Relaxed surfaces of Pb2SnSr3Te6 (C2/m)

Miller indices refer to the conventional cell with roughly a = 8.1 Å, b = 13.9 Å, c = 8.2 Å, beta = 109.2°. A slab's termination, or an adsorbate's site, needn't be the most stable one. Unless it was free, the lattice is the bulk crystal's, which may come from another functional.

A (10-1) slab (8 Pb, 4 Sn, 12 Sr and 24 Te atoms), relaxed in r2SCAN:
48
Lattice="9.3715 0 0 0 14.0093 0 0 0 25.4355" pbc="T T F"
Te 7.068 0 7.701
Te 2.345 4.669 7.739
Te 7.086 4.705 7.721
Te 2.345 9.34 7.739
Te 7.086 9.304 7.721
Te 2.371 0 7.813
Sr 4.717 2.344 7.833
Sr 4.685 7.005 7.836
Sr 4.717 11.665 7.833
Pb 9.347 2.35 7.967
Sn 9.283 7.005 7.967
Pb 9.347 11.659 7.967
Sn 2.464 0 10.851
Pb 2.434 4.672 10.866
Pb 2.434 9.338 10.866
Sr 7.021 0 11.009
Te 0.023 2.325 11.029
Sr 6.999 4.657 11.018
Te 9.369 7.005 10.958
Sr 6.999 9.352 11.018
Te 0.023 11.685 11.029
Te 4.622 2.296 11.081
Te 4.649 7.005 11.086
Te 4.622 11.713 11.081
Te 2.332 0 14.35
Sr 9.354 2.348 14.418
Te 2.359 4.709 14.355
Te 6.958 4.68 14.406
Sr 9.331 7.005 14.427
Te 2.359 9.301 14.355
Te 6.958 9.329 14.406
Sr 9.354 11.662 14.418
Te 6.983 0 14.478
Pb 4.547 2.333 14.569
Sn 4.517 7.005 14.585
Pb 4.547 11.676 14.569
Sn 7.069 0 17.468
Pb 7.005 4.654 17.469
Pb 7.005 9.355 17.469
Sr 2.296 0 17.599
Sr 2.264 4.661 17.602
Te 4.61 7.005 17.622
Sr 2.264 9.349 17.602
Te 4.636 2.335 17.696
Te 9.267 2.3 17.714
Te 9.285 7.005 17.734
Te 4.636 11.674 17.696
Te 9.267 11.71 17.714

A (131) slab (8 Pb, 4 Sn, 12 Sr and 24 Te atoms), relaxed in r2SCAN:
48
Lattice="10.4704 0 0 -4.2221 12.5387 0 0 0 25.4366" pbc="T T F"
Te 4.706 1.567 7.697
Te 0.485 3.672 7.739
Te 6.822 5.767 7.72
Te 2.559 7.844 7.738
Te -1.591 9.881 7.725
Sr 1.566 0.527 7.835
Sr 3.634 4.71 7.833
Sr 5.708 8.885 7.843
Te 4.669 12.025 7.817
Pb 7.802 2.659 7.97
Sn -0.651 6.848 7.966
Pb 1.476 10.981 7.968
Pb 0.553 3.628 10.862
Pb 2.644 7.813 10.867
Sn 4.752 11.984 10.858
Sr 4.649 1.593 11.003
Te 7.823 2.612 11.03
Sr 6.724 5.774 11.017
Te -0.578 6.808 10.959
Sr -1.64 9.957 11.024
Te 1.531 10.99 11.03
Te 1.462 0.535 11.083
Te 3.579 4.734 11.084
Te 5.661 8.961 11.091
Te 2.556 7.814 14.346
Te 4.616 1.624 14.406
Sr 7.79 2.643 14.433
Te 0.507 3.701 14.353
Te 6.686 5.785 14.407
Sr -0.614 6.818 14.413
Sr 1.493 11.001 14.42
Te 4.638 12.04 14.352
Te -1.676 9.967 14.477
Pb 1.416 0.608 14.575
Sn 3.465 4.79 14.579
Pb 5.573 8.962 14.569
Pb 4.638 1.577 17.466
Pb 6.741 5.794 17.469
Sn -1.602 9.927 17.471
Sr 0.403 3.709 17.601
Te 3.548 4.75 17.62
Sr 2.509 7.89 17.594
Sr 4.583 12.065 17.603
Te 1.484 0.564 17.697
Te 7.734 2.669 17.74
Te -0.662 6.893 17.711
Te 5.658 8.931 17.699
Te 1.395 11.007 17.717

A (001) slab (8 Pb, 4 Sn, 12 Sr and 24 Te atoms), relaxed in r2SCAN:
48
Lattice="8.0883 0 0 0 14.0093 0 0 0 30.7293" pbc="T T F"
Pb 2.116 8.11 8.084
Sn 6.09 10.546 8.124
Pb 5.95 1.25 8.154
Te 7.467 8.322 9.516
Te 3.485 10.482 9.522
Te 7.345 12.765 9.536
Te 3.401 1.128 9.611
Te 7.365 3.407 9.579
Te 3.287 5.933 9.574
Sr 0.717 1.198 11.5
Sr 4.7 3.494 11.456
Sr 0.623 5.774 11.482
Sr 4.707 8.139 11.561
Sr 0.699 10.537 11.605
Sr 4.699 12.881 11.577
Te 6.11 1.14 13.515
Te 2.026 3.541 13.501
Te 6.037 5.827 13.506
Te 2.003 8.135 13.475
Te 6.084 10.526 13.498
Te 1.982 12.857 13.514
Pb 7.414 3.481 15.349
Pb 7.431 8.186 15.348
Pb 3.37 1.189 15.38
Sn 3.386 5.8 15.367
Pb 3.353 10.493 15.381
Sn 7.398 12.879 15.362
Te 0.67 1.129 17.228
Te 4.674 3.529 17.215
Te 0.714 5.822 17.216
Te 4.7 8.153 17.232
Te 4.748 12.852 17.224
Te 0.693 10.543 17.255
Sr 1.997 8.141 19.124
Sr 1.978 3.472 19.23
Sr 6.085 5.798 19.152
Sr 6.077 10.54 19.168
Sr 2.073 12.905 19.247
Sr 6.084 1.176 19.273
Te 7.383 3.542 21.118
Te 3.419 1.262 21.15
Te 3.439 5.914 21.194
Te 7.3 8.197 21.208
Te 3.318 10.357 21.214
Te 7.498 12.746 21.156
Pb 4.834 3.419 22.576
Sn 4.694 8.132 22.605
Pb 0.58 10.569 22.645

A (130) slab (12 Pb, 6 Sn, 18 Sr and 36 Te atoms), relaxed in r2SCAN:
72
Lattice="8.125 0 0 0.0737 26.8369 0 0 0 27.3612" pbc="T T F"
Pb 5.054 7.654 8.031
Pb 7.818 25.507 8.027
Sn 2.322 16.574 8.062
Te 5.364 0.331 8.69
Te 4.047 4.935 8.662
Te 1.377 13.909 8.682
Te 8.137 18.209 8.726
Te 2.711 9.343 8.789
Te 6.854 22.783 8.753
Sr 2.757 2.101 9.735
Sr 5.477 19.971 9.729
Sr 1.42 6.492 9.829
Sr 0.062 11.069 9.753
Sr 6.837 15.406 9.825
Sr 4.184 24.356 9.829
Te 4.013 17.078 10.53
Te 1.37 26.017 10.547
Te 6.727 8.171 10.55
Te 8.131 3.632 10.656
Te 5.419 12.542 10.69
Te 2.724 21.525 10.678
Pb 6.675 0.873 11.534
Sn 3.971 9.834 11.541
Pb 5.398 5.2 11.584
Pb 2.71 14.143 11.618
Pb 1.298 18.746 11.563
Sn 8.152 23.057 11.568
Te 6.868 20.381 12.633
Te 4.114 2.449 12.655
Te 2.796 6.962 12.72
Te 1.457 11.37 12.658
Te 0.092 15.872 12.733
Te 5.568 24.801 12.717
Sr 1.376 4.097 13.643
Sr 0.039 8.517 13.718
Sr 6.801 13.026 13.667
Sr 5.502 17.477 13.708
Sr 4.113 21.973 13.653
Sr 2.813 26.424 13.694
Te 6.745 5.651 14.641
Te 4.046 14.649 14.644
Te 1.398 23.578 14.629
Te 8.083 1.244 14.704
Te 5.427 10.164 14.706
Te 2.746 19.07 14.729
Pb 6.904 25.307 15.743
Sn 5.57 2.779 15.82
Pb 4.143 7.413 15.778
Pb 2.866 11.74 15.827
Sn 1.463 16.393 15.793
Pb 0.191 20.704 15.798
Te 4.122 0.071 16.671
Te 1.41 8.981 16.705
Te 6.89 17.926 16.684
Te 2.814 4.442 16.811
Te 0.119 13.433 16.814
Te 5.602 22.372 16.831
Sr 8.121 6.122 17.532
Sr 5.43 15.094 17.533
Sr 2.777 24.044 17.537
Sr 1.353 1.545 17.608
Sr 6.784 10.512 17.627
Sr 4.137 19.479 17.633
Te 6.83 3.27 18.573
Te 2.76 16.667 18.608
Te 1.477 21.241 18.635
Te 5.493 7.679 18.699
Te 4.176 12.282 18.671
Te 0.112 25.541 18.679
Pb 4.486 4.959 19.33
Pb 1.796 13.943 19.334
Sn 7.292 22.877 19.3
